Relaxed crystal structures

NiB2 (Pmmn), relaxed in LDA:
{"group": "Pmmn", "origin": 2, "cell": {"a": 2.617, "b": 4.692, "c": 3.709}, "sites": [["Ni", "2a", 0.25, 0.25, 0.1527], ["B", "4e", 0.25, 0.0658, 0.65]]}

CoB2 (Pmmn), relaxed in r2SCAN:
{"group": "Pmmn", "origin": 2, "cell": {"a": 2.725, "b": 4.526, "c": 3.76}, "sites": [["Co", "2a", 0.25, 0.25, 0.1546], ["B", "4e", 0.25, 0.0575, 0.6469]]}

RuB2 (C2/m), relaxed in r2SCAN:
{"group": "C2/m", "cell": {"a": 14.092, "b": 2.869, "c": 4.038, "beta": 98.79}, "sites": [["Ru", "2a", 0, 0, 0], ["Ru", "4i", 0.6659, 0, 0.7987], ["B", "4i", 0.0651, 0, 0.5246], ["B", "4i", 0.6024, 0, 0.2813], ["B", "4i", 0.7321, 0, 0.3527]]}
